Computed properties of LaNdRh4Pt6 (Immm)

LaNdRh4Pt6 was derived from LaRh2Pt3 (Cmmm; itself a constructed crystal) by replacing 50% of the La by Nd in an ordered pattern.

How was it computed?
VASP relaxed the cell in PBEsol, with PBE PAW potentials (Rh_pv, La, Nd, Pt), a 500 eV cutoff, Gaussian smearing of 0.1 eV. That geometry also served for the hybrid HSE06 (our DFT code).

Computing times, on virtual CPUs of a shared AMD EPYC server
Method | k-points | One run
PBEsol (VASP) | 7×7×7 | not given
r2SCAN (our DFT code) | 7×7×7 | 54 s on 12 CPUs
HSE06 (our DFT code) | 7×7×7 | 14 min on 16 CPUs
One run is the wall time to compute the 12-atom cell from scratch, at fixed geometry with those k-points, plus any analysis of its bands, orbitals and charges, which differs between methods.

PBEsol: Without U the 4f levels lie too near the Fermi level. HSE06: An open 4f shell can settle in one of several states, which need not be the lowest. HSE06 tends to make a metal's bands too wide and its moments too large, so a GGA is often nearer to measurement. The density of states is a broadened average over interpolated bands, and can be 20% or more from the value at the Fermi level itself. The spins were started parallel, and another order may lie lower.

Where are the atoms?
{"space_group": "Immm (No. 71)", "abc_angstrom": [5.266, 8.645, 9.245], "angles": [90, 90, 90], "sites": [["Rh", "8k", 0.25, 0.25, 0.25], ["Nd", "2a", 0, 0, 0], ["La", "2d", 0, 0.5, 0], ["Pt", "4h", 0, 0.2488, 0.5], ["Pt", "4j", 0.5, 0, 0.167], ["Pt", "4i", 0, 0, 0.3277]]}

What is known of its stability?
At 0 K, the machine-learned potential PET-OMat-S finds no imaginary vibration in a supercell of 24 atoms.

What does the calculation predict?
Property | PBEsol | HSE06
Formation energy (eV/atom) | −0.552 | n/a
Spin moment per atom (μB) | 0.24 | 0.08
Volume per atom (Å³) | 17.54 | n/a
Density of states within 0.4 eV of E_F (states/eV per atom) | 1.27 | 0.52

It has no band gap in PBEsol, and the states at the Fermi level are mainly Nd f, Rh d and Pt d. It has none in HSE06 either. PBEsol in our DFT code has no result, as it didn't converge within the allowed steps. r2SCAN-L in the program VASP has no result, as it failed a test of convergence.